Relaxed point defects in Zn2SiO4 (I-42d)

Each is one defect in a periodic cell, named by the atoms that it adds and removes. Nearby atoms may have rearranged, and its site needn't be the most stable one. Unless it was free, the lattice is the bulk crystal's, which may come from another functional.

One interstitial P atom (O32PSi8Zn16, charge -1), loosely relaxed in r2SCAN:
57
Lattice="0 7.0128 -6.4413 7.0128 0 -6.4413 -7.0128 0 -6.4413" pbc="T T T"
P -0.325 5.427 -17.014
Zn -1.336 5.509 -15.051
Si 3.588 6.99 -14.456
O -0.059 1.531 -14.016
Zn 1.821 4.683 -13.685
O 0.075 5.566 -13.723
O -3.702 5.783 -13.602
O 3.575 5.645 -13.512
Si 0.071 0.248 -13.002
Si 0.035 6.943 -12.847
Zn -2.451 5.215 -12.182
O 1.352 3.54 -12.138
O -1.36 3.607 -12.081
O -1.406 6.835 -12.062
O 1.501 6.937 -12.105
Zn 2.493 2.008 -11.985
Zn 4.829 5.209 -12
Si 0.019 3.582 -11.198
O -3.665 4.923 -10.677
O -3.443 2.214 -10.627
Zn -5.223 6.131 -10.6
Zn -1.73 1.208 -10.462
O 3.416 4.866 -10.543
O 3.678 2.204 -10.433
Zn 1.801 5.951 -10.438
O -0.036 2.231 -10.27
O 0.114 4.953 -10.318
Si -3.518 3.588 -9.741
Si 3.507 3.578 -9.545
Zn -5.977 1.957 -9.091
O -2.111 6.885 -8.971
O 2.238 0.071 -8.927
O -2.12 3.64 -8.889
O -2.265 0.245 -8.834
Zn 1.187 1.722 -8.808
Zn -1.053 5.269 -8.792
O -4.791 3.486 -8.739
O 2.095 3.457 -8.725
O 4.736 3.767 -8.499
Si -3.669 0.186 -7.994
Zn -1.754 2.241 -7.543
O -0.033 1.268 -7.347
O 0.126 5.813 -7.348
O 3.631 1.381 -7.191
Zn 5.29 2.433 -7.178
Zn 1.695 4.654 -7.212
O -3.512 1.517 -7.082
O -1.383 3.296 -5.952
O 1.35 3.255 -5.9
O -5.565 0.379 -5.692
O 5.704 0.359 -5.695
Zn 2.467 1.644 -5.671
Si -0.043 2.997 -5.1
O 0.019 1.54 -4.353
Zn -1.838 0.964 -4.089
O -0.049 3.807 -3.686
O 2.068 0.23 -2.552

One interstitial P atom (O32PSi8Zn16, charge +1), loosely relaxed in r2SCAN:
57
Lattice="0 7.0128 -6.4413 7.0128 0 -6.4413 -7.0128 0 -6.4413" pbc="T T T"
O 0.109 4.849 -16.801
O 2.388 6.927 -15.487
Zn -1.006 5.202 -15.164
O -2.325 6.645 -15.107
Si 3.681 6.92 -14.515
Si -3.669 7.005 -14.29
O 0.293 5.785 -13.863
O -0.15 1.389 -13.784
Zn 1.869 4.649 -13.83
O 3.549 5.555 -13.649
O -3.958 5.874 -13.158
O -1.292 4.017 -12.645
O 1.392 3.508 -12.323
O 5.397 6.847 -12.171
Zn 4.609 5.051 -12.141
Zn 2.418 1.88 -12.043
Zn -2.434 5.446 -12.038
O 0.952 0.356 -11.661
Si -0.047 3.782 -11.629
O -0.553 2.375 -10.996
O -3.335 1.991 -10.551
O -3.431 4.724 -10.558
O 3.41 4.882 -10.619
O 3.603 2.164 -10.542
O 0.084 4.92 -10.479
Zn -2.081 0.514 -10.367
Zn 1.772 5.935 -10.412
P 0.142 1.11 -10.313
Zn -5.141 5.608 -10.328
Si -3.366 3.36 -9.657
Si 3.544 3.559 -9.676
Zn -1.022 5.149 -8.87
O -1.953 6.886 -8.942
Zn -5.917 1.768 -8.813
O -4.782 3.368 -8.819
O 4.914 3.609 -8.818
Zn 1.53 1.703 -8.655
O -2.026 3.472 -8.729
O 2.228 3.515 -8.702
O 0.088 1.438 -7.301
Zn 5.204 2.451 -7.271
O 0.127 5.669 -7.302
O 3.577 1.34 -7.247
Zn -1.675 2.276 -7.226
Zn 1.717 4.548 -7.16
O -3.464 1.427 -7.09
Si 6.814 0.015 -6.489
Si 0.12 0.058 -6.433
O -1.293 3.5 -5.73
O -1.291 0.008 -5.595
Zn 2.484 1.728 -5.623
O 1.431 3.378 -5.648
O 1.446 0.098 -5.482
Si 0.039 3.453 -4.791
Zn -1.726 1.11 -4.01
O -0.071 2.123 -3.868
O 2.082 0.085 -2.434

One interstitial P atom (O32PSi8Zn16, charge +3), loosely relaxed in r2SCAN:
57
Lattice="0 7.0128 -6.4413 7.0128 0 -6.4413 -7.0128 0 -6.4413" pbc="T T T"
O 0.937 6.86 -18.097
O -0.12 4.751 -16.869
Zn -1.089 5.337 -15.279
O -2.135 6.985 -15.295
Zn 1.704 4.532 -13.798
O 0.138 5.625 -13.823
O 3.263 5.695 -13.807
O -0.1 1.384 -13.729
O -3.678 5.859 -13.388
Si 6.785 7.001 -12.923
Si 0.047 6.921 -12.847
O 1.462 3.505 -12.184
Zn 4.463 5.218 -12.242
Zn 2.964 2.251 -12.052
Zn -2.329 5.165 -12.145
O 5.371 6.989 -12.129
O -1.302 3.453 -12.044
O -1.327 6.835 -11.985
O 1.397 7.009 -11.935
Si 0.118 3.499 -11.272
P 1.547 1.002 -10.752
O -3.369 2.088 -10.609
O -3.502 4.805 -10.602
Zn -1.821 0.951 -10.467
O 3.554 4.982 -10.537
Zn -5.317 5.202 -10.467
O 0.222 1.926 -10.423
O 3.968 2.368 -10.388
Zn 1.797 5.872 -10.383
O 0.154 4.781 -10.295
Si -3.414 3.435 -9.699
Si 3.657 3.698 -9.527
O 2.021 0.173 -9.404
O -2.186 6.932 -9.014
Zn -5.954 1.755 -8.856
O -4.861 3.423 -8.898
Zn -1.133 5.26 -8.916
O -2.04 3.529 -8.849
O 2.18 3.663 -8.794
O 4.817 3.814 -8.396
Si 3.418 0.025 -8.244
Si -3.525 0.096 -7.986
Zn 1.463 2.198 -7.92
O 3.297 1.408 -7.362
Zn -1.624 2.319 -7.414
O 0.007 5.675 -7.355
O -0.014 1.276 -7.319
O -3.397 1.526 -7.203
Zn 5.183 2.366 -7.172
Zn 1.749 4.84 -7.235
O -1.449 3.562 -5.906
O 1.291 3.412 -5.847
Zn 2.316 1.666 -5.436
Si -0.136 3.428 -4.953
Zn -1.654 1.021 -4.066
O -0.038 2.087 -4.028
O 2.139 0.123 -2.472

One interstitial P atom (O32PSi8Zn16, charge +5), loosely relaxed in r2SCAN:
57
Lattice="0 7.0128 -6.4413 7.0128 0 -6.4413 -7.0128 0 -6.4413" pbc="T T T"
O 0.007 4.816 -16.92
Zn -1.18 5.116 -15.369
O -2.116 6.816 -15.426
Si -3.443 6.916 -14.493
O -0.038 5.575 -13.847
O 0.14 1.5 -13.684
Zn 1.698 4.848 -13.739
O 3.38 5.766 -13.734
O -3.481 5.585 -13.54
Si -0.062 6.911 -12.9
Si -0.009 0.127 -12.826
O 1.378 3.64 -12.196
Zn 4.606 5.283 -12.186
O -1.346 3.36 -11.991
Zn -2.339 5.129 -12.018
O -1.392 6.829 -11.968
O 1.34 6.986 -12.03
O 1.405 0.24 -11.659
Si 0.079 3.558 -11.237
O 3.44 4.836 -10.682
O 3.033 2.065 -10.647
P 1.74 1.219 -10.471
O -3.459 2.108 -10.459
Zn -5.259 5.38 -10.476
Zn 1.753 5.856 -10.467
Zn -1.909 0.987 -10.442
O -3.509 4.828 -10.45
O 0.444 2.062 -10.319
O 0.063 4.843 -10.271
Si 3.417 3.552 -9.717
Si -3.416 3.46 -9.541
O 2.098 0.255 -9.277
O 4.842 3.338 -8.965
O 2.168 7.005 -8.919
O 2.119 3.629 -8.759
Zn -1.09 5.296 -8.761
O -2.018 3.556 -8.729
O -4.796 3.365 -8.602
Si 3.518 0.126 -8.112
Zn 1.379 2.266 -7.714
O -0.12 1.255 -7.367
Zn -1.726 2.318 -7.264
Zn 5.258 2.438 -7.251
O 3.35 1.492 -7.24
Zn 1.802 4.842 -7.219
O 0.131 5.773 -7.216
O -3.348 1.261 -7.147
Zn -4.787 2.304 -6.725
O 1.309 3.37 -5.883
O -1.475 3.538 -5.767
O 5.612 0.049 -5.573
Zn 2.349 1.617 -5.394
Si -0.077 3.453 -4.951
Zn -1.573 0.988 -4.058
O -0.015 2.097 -4.038
Zn 1.138 1.643 -2.591
O -2.106 0.064 -2.486

One interstitial P atom (O32PSi8Zn16, charge -2, atomic moments summing to 0.6 μB), loosely relaxed in r2SCAN:
57
Lattice="0 7.0128 -6.4413 7.0128 0 -6.4413 -7.0128 0 -6.4413" pbc="T T T"
P -0.042 6.893 -17.424
Zn 1.807 5.922 -16.567
O 0.131 4.535 -16.443
Zn -1.252 5.35 -15.236
O -2.303 6.953 -15.097
Si 3.763 6.96 -14.193
O -0.202 1.465 -13.964
O 0.045 5.659 -13.753
Zn 1.667 4.6 -13.719
O -3.578 5.545 -13.528
O 3.314 5.514 -13.484
O 5.236 6.821 -13.039
O 1.305 3.422 -12.163
Zn 2.394 1.834 -12.083
O -1.367 3.626 -12.086
Zn -2.416 5.277 -12.017
Zn 4.643 5.259 -12.049
O -1.364 6.918 -11.958
Si 0.005 3.581 -11.2
O -3.328 2.163 -10.555
O 3.552 2.166 -10.538
O -3.652 4.836 -10.541
O 3.449 4.868 -10.543
O 0.123 5.005 -10.425
Zn 1.826 5.956 -10.432
Zn -1.755 1.107 -10.095
O -0.071 2.38 -10.112
Si -3.487 3.495 -9.619
Si 3.498 3.52 -9.615
O -2.211 6.835 -9.055
Zn -5.937 1.763 -8.91
Zn -1.087 5.273 -8.921
Zn 1.261 1.67 -8.791
O 2.299 0.06 -8.667
O -4.814 3.34 -8.697
O 2.137 3.445 -8.732
O -2.131 3.636 -8.729
O 4.847 3.596 -8.721
Si -3.76 0.071 -7.739
O 0.199 5.594 -7.545
O -0.041 1.373 -7.307
Zn -1.654 2.454 -7.23
Zn 5.216 2.471 -7.157
Zn 1.768 4.554 -7.155
O 3.541 1.495 -7.119
O -3.281 1.501 -7.019
O -5.257 0.256 -6.561
Si 0.004 0.006 -6.409
O -1.291 3.64 -5.685
Zn 2.424 1.738 -5.568
O 1.37 3.393 -5.638
O 1.376 0.092 -5.518
Si 0.011 3.422 -4.729
Zn -1.844 1.07 -4.012
O -0.117 1.972 -4.003
O 2.203 0.195 -2.59
Si -0.002 0.016 -0.287

One interstitial P atom (O32PSi8Zn16, atomic moments summing to 0.6 μB), loosely relaxed in r2SCAN:
57
Lattice="0 7.0128 -6.4413 7.0128 0 -6.4413 -7.0128 0 -6.4413" pbc="T T T"
Si 0.026 6.993 -19.273
O 0.051 4.854 -16.777
O -2.107 6.862 -15.36
Zn -1.08 5.202 -15.222
Si -3.455 7.001 -14.442
O 0.15 5.654 -13.765
O -0.07 1.33 -13.745
Zn 1.78 4.574 -13.683
O -3.59 5.643 -13.541
O 3.396 5.693 -13.547
O 1.423 3.193 -12.354
O -1.337 3.513 -12.311
Zn 4.684 5.211 -12.11
Zn -2.304 5.266 -12.021
O 5.633 6.894 -11.994
Si 0.032 3.185 -11.509
O -0.075 1.866 -10.558
O 3.689 2.087 -10.572
O -3.601 4.838 -10.568
O 3.534 4.824 -10.613
Zn 2.092 6.134 -10.562
O -3.379 2.142 -10.549
Zn -1.814 0.994 -10.45
O -0.981 5.7 -10.377
Zn -5.265 5.833 -10.446
P 0.331 4.838 -10.165
Si 3.576 3.463 -9.705
Si -3.502 3.497 -9.645
O 2.105 0.067 -8.957
Zn 1.119 1.754 -9.005
Zn -5.9 1.754 -8.8
O -4.886 3.426 -8.781
O 2.179 3.391 -8.838
O -2.185 3.583 -8.678
O 4.883 3.567 -8.742
Zn -1.474 5.363 -8.443
Si 3.386 0.093 -7.962
O -0.001 1.412 -7.483
Zn 5.204 2.262 -7.334
Zn 1.762 4.597 -7.302
O 0.074 5.63 -7.291
O -3.397 1.382 -7.169
Zn -1.705 2.327 -7.222
O 3.443 1.443 -7.063
Si 0.029 0.075 -6.542
O -1.436 0.123 -5.825
O 1.338 3.487 -5.726
O -1.344 3.554 -5.746
O 1.346 0.188 -5.571
Zn -4.48 1.611 -5.6
Zn 2.351 1.87 -5.555
O -5.61 0.016 -5.518
Si -0.011 3.497 -4.803
Zn -1.649 0.927 -4.024
O -0.066 2.129 -3.903
O 2.247 0.17 -2.515
O -2.209 0.146 -2.301

One interstitial P atom (O32PSi8Zn16, charge +2, atomic moments summing to 0.7 μB), loosely relaxed in r2SCAN:
57
Lattice="0 7.0128 -6.4413 7.0128 0 -6.4413 -7.0128 0 -6.4413" pbc="T T T"
O 0.059 4.865 -16.835
O 2.352 6.904 -15.461
Zn -1.05 5.219 -15.213
O -2.24 6.785 -15.234
Si 3.666 6.902 -14.499
O -0.131 1.426 -13.788
Zn 1.842 4.643 -13.773
O 0.199 5.691 -13.813
O 3.532 5.561 -13.606
O -3.834 5.801 -13.344
O -1.356 3.81 -12.436
O 1.374 3.467 -12.286
Zn 2.519 1.927 -12.094
Zn 4.622 5.081 -12.115
Zn -2.42 5.39 -12.087
O 5.461 6.894 -12.132
O -1.327 6.999 -12.028
O 1.03 0.352 -11.703
Si -0.033 3.71 -11.524
O -0.331 2.314 -10.674
O -3.348 2.101 -10.612
O -3.438 4.8 -10.558
O 3.408 4.885 -10.607
Zn -2.16 0.643 -10.474
O 3.602 2.151 -10.52
O 0.083 4.925 -10.464
Zn 1.761 5.934 -10.433
P 0.291 0.926 -10.309
Zn -5.171 5.53 -10.269
Si -3.377 3.434 -9.665
Si 3.51 3.554 -9.672
Zn -1.017 5.175 -8.868
O -1.961 6.905 -8.901
Zn -5.914 1.8 -8.84
O -4.798 3.426 -8.831
O 2.137 3.484 -8.768
O 4.842 3.646 -8.751
O -2.039 3.515 -8.746
Zn 1.628 1.669 -8.439
Si -3.612 0.012 -7.943
O 0.049 1.373 -7.346
Zn -1.664 2.305 -7.276
Zn 5.179 2.43 -7.281
O 0.147 5.696 -7.315
O 3.512 1.336 -7.244
Zn 1.731 4.567 -7.199
O -3.434 1.42 -7.135
Si 6.851 0.044 -6.521
Si 0.07 0.011 -6.432
O -1.323 3.506 -5.763
O 1.396 3.403 -5.685
Zn 2.407 1.741 -5.593
O 1.418 0.086 -5.514
Si 0.004 3.463 -4.823
Zn -1.73 1.09 -4.008
O -0.089 2.141 -3.886
O 2.122 0.135 -2.504

One interstitial P atom (O32PSi8Zn16, charge +4, atomic moments summing to 0.8 μB), loosely relaxed in r2SCAN:
57
Lattice="0 7.0128 -6.4413 7.0128 0 -6.4413 -7.0128 0 -6.4413" pbc="T T T"
O 1.095 6.985 -18.138
O -0.109 4.816 -16.937
Zn -1.095 5.285 -15.296
O -2.134 6.928 -15.339
Zn 1.689 4.576 -13.811
O 0.081 5.594 -13.794
O 3.269 5.708 -13.776
O -0.076 1.411 -13.74
O -3.621 5.788 -13.438
Si 0.016 6.917 -12.844
Zn 2.997 2.379 -12.215
O 1.44 3.468 -12.223
Zn 4.507 5.248 -12.242
Zn -2.313 5.169 -12.116
O 5.451 6.992 -12.091
O -1.31 3.434 -12.046
O -1.355 6.859 -11.974
Si 0.112 3.516 -11.286
P 1.568 1.044 -10.641
O -3.371 2.118 -10.592
O -3.488 4.834 -10.576
O 3.494 4.887 -10.612
Zn -1.88 0.936 -10.472
Zn -5.302 5.189 -10.498
O 0.301 1.976 -10.374
O 3.674 2.199 -10.394
Zn 1.791 5.879 -10.395
O 0.151 4.796 -10.316
Si -3.402 3.461 -9.674
Si 3.571 3.649 -9.562
O 2.047 0.194 -9.384
O -2.161 6.957 -8.978
Zn -5.936 1.758 -8.865
O -4.855 3.439 -8.881
Zn -1.096 5.28 -8.898
O -2.027 3.558 -8.825
O 2.153 3.668 -8.754
O 4.866 3.671 -8.598
Si 3.455 0.044 -8.191
Si -3.506 0.048 -8.012
Zn 1.467 2.22 -7.812
Zn -1.601 2.314 -7.433
O -0.025 1.248 -7.349
O 3.311 1.426 -7.321
O 0.032 5.688 -7.311
O -3.363 1.474 -7.227
Zn 5.2 2.378 -7.195
Zn 1.758 4.846 -7.203
Si 6.842 0.033 -6.478
O 1.256 3.386 -5.844
O -1.525 3.504 -5.847
O 1.372 0.003 -5.497
Zn 2.302 1.656 -5.384
Si -0.165 3.434 -4.943
Zn -1.684 1.035 -4.056
O -0.096 2.121 -3.981
O 2.145 0.107 -2.48
